Relaxed structures: Fm-3m AgCl(100) on Imma MgB7(010)

6 cells of AgCl(100) on 2 of MgB7(010), with [011] along [001]; the film is strained by +4.0% and +2.0% in the plane and −2.7% along its normal. The learned potential PET-MAD placed the film on the substrate, for up to three pairs of terminations. DFT then relaxed up to 6 Å on each side of the interface, with the rest of the substrate held and the rest of the film rigid, and the same atoms of each slab alone.

The interface (48 Ag, 224 B, 48 Cl and 32 Mg atoms), relaxed in r2SCAN+rVV10:
352
Lattice="0 8.0925 0 -11.909 0 0 0 0 56" pbc="T T F"
Mg -7.411 1.989 7.371
Mg -1.456 1.989 7.371
Mg -5.974 5.217 7.843
Mg -0.02 5.217 7.843
B -5.965 7.854 8.285
B -0.011 7.854 8.285
B -8.909 4.261 8.356
B -2.955 4.261 8.356
B -11.88 3.065 8.598
B -5.925 3.065 8.598
B -8.952 0.984 8.743
B -2.997 0.984 8.743
B -11.883 1.389 9.044
B -5.928 1.389 9.044
B -8.94 2.672 9.046
B -2.985 2.672 9.046
B -7.411 0.346 9.14
B -1.456 0.346 9.14
B -10.451 0.353 9.136
B -4.497 0.353 9.136
B -10.388 3.699 9.141
B -4.434 3.699 9.141
B -7.455 3.698 9.171
B -1.501 3.698 9.171
B -9.858 5.392 9.333
B -7.998 5.39 9.344
B -3.904 5.392 9.333
B -2.043 5.39 9.344
B -10.96 6.776 9.358
B -6.895 6.773 9.364
B -5.006 6.776 9.358
B -0.94 6.773 9.364
B -10.977 1.325 10.629
B -6.882 1.327 10.64
B -5.022 1.325 10.629
B -0.928 1.327 10.64
B -9.859 2.719 10.641
B -3.904 2.719 10.641
B -7.999 2.719 10.659
B -2.045 2.719 10.659
B -10.394 4.409 10.803
B -7.463 4.406 10.819
B -4.439 4.409 10.803
B -1.508 4.406 10.819
B -10.438 7.732 10.804
B -7.427 7.734 10.81
B -4.483 7.732 10.804
B -1.473 7.734 10.81
B -8.93 5.47 10.856
B -2.976 5.47 10.856
B -5.954 6.676 10.87
B 0.001 6.676 10.87
B -11.907 4.97 11.489
B -5.953 4.97 11.489
B -8.931 7.168 11.494
B -2.977 7.168 11.494
B -11.908 0.204 11.706
B -5.953 0.204 11.706
B -8.932 3.841 11.707
B -2.978 3.841 11.707
Mg -8.932 1.097 12.572
Mg -2.977 1.097 12.572
Mg -5.955 2.95 12.572
Mg 0 2.95 12.572
Mg -10.42 6.069 12.572
Mg -7.443 6.069 12.572
Mg -4.466 6.069 12.572
Mg -1.489 6.069 12.572
B -5.955 0.198 13.443
B 0 0.198 13.443
B -8.932 3.848 13.443
B -2.977 3.848 13.443
B -5.955 4.98 13.7
B 0 4.98 13.7
B -8.932 7.159 13.7
B -2.977 7.159 13.7
B -8.932 5.473 14.315
B -2.977 5.473 14.315
B -5.955 6.666 14.315
B 0 6.666 14.315
B -10.403 4.408 14.362
B -7.461 4.408 14.362
B -4.448 4.408 14.362
B -1.506 4.408 14.362
B -10.438 7.731 14.362
B -7.426 7.731 14.362
B -4.483 7.731 14.362
B -1.471 7.731 14.362
B -10.982 1.322 14.51
B -6.881 1.322 14.51
B -5.027 1.322 14.51
B -0.927 1.322 14.51
B -9.859 2.724 14.51
B -8.005 2.724 14.51
B -3.904 2.724 14.51
B -2.05 2.724 14.51
B -9.859 5.368 15.842
B -8.005 5.368 15.842
B -3.904 5.368 15.842
B -2.05 5.368 15.842
B -10.982 6.771 15.842
B -6.881 6.771 15.842
B -5.027 6.771 15.842
B -0.927 6.771 15.842
B -10.438 0.361 15.991
B -7.426 0.361 15.991
B -4.483 0.361 15.991
B -1.471 0.361 15.991
B -5.955 1.427 16.037
B 0 1.427 16.037
B -8.932 2.619 16.037
B -2.977 2.619 16.037
B -10.403 3.685 15.991
B -7.461 3.685 15.991
B -4.448 3.685 15.991
B -1.506 3.685 15.991
B -8.932 0.934 16.652
B -2.977 0.934 16.652
B -5.955 3.113 16.652
B 0 3.113 16.652
B -8.932 4.244 16.909
B -2.977 4.244 16.909
B -5.955 7.894 16.909
B 0 7.894 16.909
Mg -10.42 2.023 17.78
Mg -7.443 2.023 17.78
Mg -4.466 2.023 17.78
Mg -1.489 2.023 17.78
Mg -5.955 5.143 17.78
Mg 0 5.143 17.78
Mg -8.932 6.996 17.78
Mg -2.977 6.996 17.78
B -8.932 4.244 18.651
B -2.977 4.244 18.651
B -5.955 7.894 18.651
B 0 7.894 18.651
B -8.932 0.934 18.908
B -2.977 0.934 18.908
B -5.955 3.113 18.908
B 0 3.113 18.908
B -5.955 1.427 19.523
B 0 1.427 19.523
B -8.932 2.619 19.523
B -2.977 2.619 19.523
B -10.438 0.361 19.57
B -7.426 0.361 19.57
B -4.484 0.361 19.57
B -1.471 0.361 19.57
B -10.403 3.685 19.57
B -7.461 3.685 19.57
B -4.448 3.685 19.57
B -1.506 3.685 19.57
B -9.859 5.368 19.718
B -8.005 5.368 19.718
B -3.904 5.368 19.718
B -2.05 5.368 19.718
B -10.982 6.771 19.718
B -6.881 6.771 19.718
B -5.027 6.771 19.718
B -0.927 6.771 19.718
B -10.982 1.322 21.05
B -6.881 1.322 21.05
B -5.027 1.322 21.05
B -0.927 1.322 21.05
B -9.859 2.724 21.05
B -8.005 2.724 21.05
B -3.904 2.724 21.05
B -2.05 2.724 21.05
B -10.403 4.408 21.198
B -7.461 4.408 21.198
B -4.448 4.408 21.198
B -1.506 4.408 21.198
B -8.932 5.473 21.245
B -2.977 5.473 21.245
B -5.955 6.666 21.245
B 0 6.666 21.245
B -10.438 7.731 21.198
B -7.426 7.731 21.198
B -4.483 7.731 21.198
B -1.471 7.731 21.198
B -5.955 4.98 21.86
B 0 4.98 21.86
B -8.932 7.159 21.86
B -2.977 7.159 21.86
B -5.955 0.198 22.117
B 0 0.198 22.117
B -8.932 3.848 22.117
B -2.977 3.848 22.117
Mg -8.932 1.097 22.988
Mg -2.977 1.097 22.988
Mg -5.955 2.95 22.988
Mg 0 2.95 22.988
Mg -10.42 6.069 22.988
Mg -7.443 6.069 22.988
Mg -4.466 6.069 22.988
Mg -1.489 6.069 22.988
B -8.942 3.821 23.85
B -11.903 0.204 23.879
B -5.952 0.207 23.872
B -2.983 3.825 23.851
B -5.956 4.968 24.09
B -0.002 4.971 24.108
B -8.931 7.155 24.115
B -2.971 7.153 24.118
B -7.47 4.389 24.749
B -8.937 5.445 24.698
B -2.976 5.449 24.71
B -11.906 6.66 24.746
B -5.952 6.656 24.721
B -10.408 4.391 24.767
B -4.454 4.393 24.756
B -1.512 4.393 24.763
B -10.436 7.727 24.791
B -7.419 7.712 24.785
B -4.479 7.719 24.774
B -1.46 7.722 24.797
B -9.875 2.712 24.945
B -8.011 2.706 24.932
B -3.911 2.706 24.92
B -2.047 2.705 24.916
B -10.986 1.317 24.965
B -6.883 1.308 24.962
B -5.028 1.309 24.953
B -0.917 1.312 24.962
B -9.866 5.343 26.21
B -7.989 5.342 26.199
B -3.91 5.337 26.224
B -2.038 5.333 26.231
B -6.894 6.722 26.23
B -5.007 6.725 26.219
B -10.971 6.747 26.258
B -0.928 6.743 26.267
B -7.419 0.329 26.439
B -4.478 0.338 26.414
B -10.443 0.351 26.442
B -1.448 0.356 26.445
B -2.965 2.599 26.443
B -1.516 3.646 26.383
B -10.396 3.675 26.425
B -7.48 3.663 26.382
B -4.431 3.661 26.399
B -5.966 1.341 26.523
B -0.004 1.383 26.546
B -8.924 2.619 26.482
B -5.976 3.033 26.779
B -8.898 0.979 27.018
B -2.951 0.991 27.023
B -0.027 3.07 26.959
B -5.934 7.812 27.23
B -8.919 4.246 27.27
B -2.989 4.177 27.26
B -11.89 7.87 27.336
Mg -9.034 6.874 27.815
Mg -2.926 6.948 27.769
Mg -4.543 1.987 28.343
Mg -10.408 1.996 28.449
Cl -0.278 3.447 29.064
Cl -5.727 7.66 29.112
Ag -7.924 1.312 29.156
Ag -2.114 1.46 29.198
Ag -8.488 4.22 29.401
Ag -3.16 4.076 29.521
Ag -11.854 7.885 29.552
Cl -6.038 3.158 29.761
Cl -2.363 6.465 30.015
Ag -10.931 5.309 30.142
Cl -8.942 6.971 30.245
Cl -9.662 2.371 30.985
Ag -1.526 2.271 32.081
Cl -3.698 4.227 32.241
Cl -11.902 8.091 32.192
Cl -3.554 0.688 32.421
Ag -5.748 2.482 32.401
Ag -5.269 6.392 32.392
Cl -7.024 0.256 32.514
Cl -0.165 4.473 32.459
Cl -7.371 4.66 32.506
Ag -9.743 5.587 32.673
Ag -2.306 6.457 32.708
Ag -9.524 0.691 32.983
Ag -11.379 0.424 35.128
Ag -7.409 0.424 35.128
Ag -3.44 0.424 35.128
Cl -9.394 2.447 35.128
Cl -5.424 2.447 35.128
Cl -1.455 2.447 35.128
Ag -11.379 4.471 35.128
Ag -7.409 4.471 35.128
Ag -3.44 4.471 35.128
Cl -9.394 6.494 35.128
Cl -5.424 6.494 35.128
Cl -1.455 6.494 35.128
Cl -11.379 0.424 37.806
Cl -7.409 0.424 37.806
Cl -3.44 0.424 37.806
Ag -9.394 2.447 37.806
Ag -5.424 2.447 37.806
Ag -1.455 2.447 37.806
Cl -11.379 4.471 37.806
Cl -7.409 4.471 37.806
Cl -3.44 4.471 37.806
Ag -9.394 6.494 37.806
Ag -5.424 6.494 37.806
Ag -1.455 6.494 37.806
Ag -11.379 0.424 40.483
Ag -7.409 0.424 40.483
Ag -3.44 0.424 40.483
Cl -9.394 2.447 40.483
Cl -5.424 2.447 40.483
Cl -1.455 2.447 40.483
Ag -11.379 4.471 40.483
Ag -7.409 4.471 40.483
Ag -3.44 4.471 40.483
Cl -9.394 6.494 40.483
Cl -5.424 6.494 40.483
Cl -1.455 6.494 40.483
Cl -11.379 0.424 43.161
Cl -7.409 0.424 43.161
Cl -3.44 0.424 43.161
Ag -9.394 2.447 43.161
Ag -5.424 2.447 43.161
Ag -1.455 2.447 43.161
Cl -11.379 4.471 43.161
Cl -7.409 4.471 43.161
Cl -3.44 4.471 43.161
Ag -9.394 6.494 43.161
Ag -5.424 6.494 43.161
Ag -1.455 6.494 43.161
Cl -9.38 2.462 45.803
Cl -5.41 2.462 45.803
Cl -1.441 2.462 45.803
Cl -9.38 6.508 45.803
Cl -5.41 6.508 45.803
Cl -1.441 6.508 45.803
Ag -11.362 0.435 45.922
Ag -7.392 0.435 45.922
Ag -3.422 0.435 45.922
Ag -11.362 4.482 45.922
Ag -7.392 4.482 45.922
Ag -3.422 4.482 45.922
Ag -9.375 2.47 48.448
Ag -5.405 2.47 48.448
Ag -1.436 2.47 48.448
Ag -9.375 6.516 48.448
Ag -5.405 6.516 48.448
Ag -1.436 6.516 48.448
Cl -11.366 0.45 48.635
Cl -7.396 0.45 48.635
Cl -3.427 0.45 48.635
Cl -11.366 4.496 48.635
Cl -7.396 4.496 48.635
Cl -3.427 4.496 48.635

The strained slab of Fm-3m AgCl(100) alone (48 Ag and 48 Cl atoms), relaxed in r2SCAN+rVV10:
96
Lattice="0 8.0925 0 -11.909 0 0 0 0 33.6" pbc="T T F"
Cl -6.09 2.212 7.302
Cl -10.099 2.289 7.295
Cl -2.155 2.295 7.301
Cl -8.643 6.261 7.312
Cl -4.635 6.326 7.297
Cl -0.664 6.347 7.308
Ag -8.083 3.792 7.787
Ag -4.181 3.858 7.771
Ag -0.198 3.872 7.782
Ag -6.646 7.838 7.786
Ag -10.548 7.914 7.776
Ag -2.635 7.915 7.774
Ag -1.492 2.442 10.049
Ag -1.336 6.49 10.048
Ag -9.447 2.438 10.056
Ag -5.459 2.443 10.057
Ag -9.272 6.49 10.059
Ag -5.287 6.484 10.057
Cl -11.608 0.513 10.181
Cl -7.645 0.52 10.178
Cl -3.668 0.512 10.18
Cl -11.066 4.559 10.183
Cl -7.086 4.561 10.178
Cl -3.128 4.555 10.179
Ag -11.344 0.477 12.826
Ag -7.374 0.477 12.826
Ag -3.405 0.477 12.826
Cl -9.359 2.5 12.826
Cl -5.389 2.5 12.826
Cl -1.42 2.5 12.826
Ag -11.344 4.523 12.826
Ag -7.374 4.523 12.826
Ag -3.405 4.523 12.826
Cl -9.359 6.546 12.826
Cl -5.389 6.546 12.826
Cl -1.42 6.546 12.826
Cl -11.344 0.477 15.503
Cl -7.374 0.477 15.503
Cl -3.405 0.477 15.503
Ag -9.359 2.5 15.503
Ag -5.389 2.5 15.503
Ag -1.42 2.5 15.503
Cl -11.344 4.523 15.503
Cl -7.374 4.523 15.503
Cl -3.405 4.523 15.503
Ag -9.359 6.546 15.503
Ag -5.389 6.546 15.503
Ag -1.42 6.546 15.503
Ag -11.344 0.477 18.181
Ag -7.374 0.477 18.181
Ag -3.405 0.477 18.181
Cl -9.359 2.5 18.181
Cl -5.389 2.5 18.181
Cl -1.42 2.5 18.181
Ag -11.344 4.523 18.181
Ag -7.374 4.523 18.181
Ag -3.405 4.523 18.181
Cl -9.359 6.546 18.181
Cl -5.389 6.546 18.181
Cl -1.42 6.546 18.181
Cl -11.344 0.477 20.859
Cl -7.374 0.477 20.859
Cl -3.405 0.477 20.859
Ag -9.359 2.5 20.859
Ag -5.389 2.5 20.859
Ag -1.42 2.5 20.859
Cl -11.344 4.523 20.859
Cl -7.374 4.523 20.859
Cl -3.405 4.523 20.859
Ag -9.359 6.546 20.859
Ag -5.389 6.546 20.859
Ag -1.42 6.546 20.859
Cl -9.345 2.514 23.501
Cl -5.375 2.514 23.501
Cl -1.406 2.514 23.501
Cl -9.345 6.561 23.501
Cl -5.375 6.561 23.501
Cl -1.406 6.561 23.501
Ag -11.327 0.488 23.62
Ag -7.357 0.488 23.62
Ag -3.387 0.488 23.62
Ag -11.327 4.535 23.62
Ag -7.357 4.535 23.62
Ag -3.387 4.535 23.62
Ag -9.34 2.523 26.146
Ag -5.371 2.523 26.146
Ag -1.401 2.523 26.146
Ag -9.34 6.569 26.146
Ag -5.371 6.569 26.146
Ag -1.401 6.569 26.146
Cl -11.331 0.503 26.333
Cl -7.361 0.503 26.333
Cl -3.392 0.503 26.333
Cl -11.331 4.549 26.333
Cl -7.361 4.549 26.333
Cl -3.392 4.549 26.333
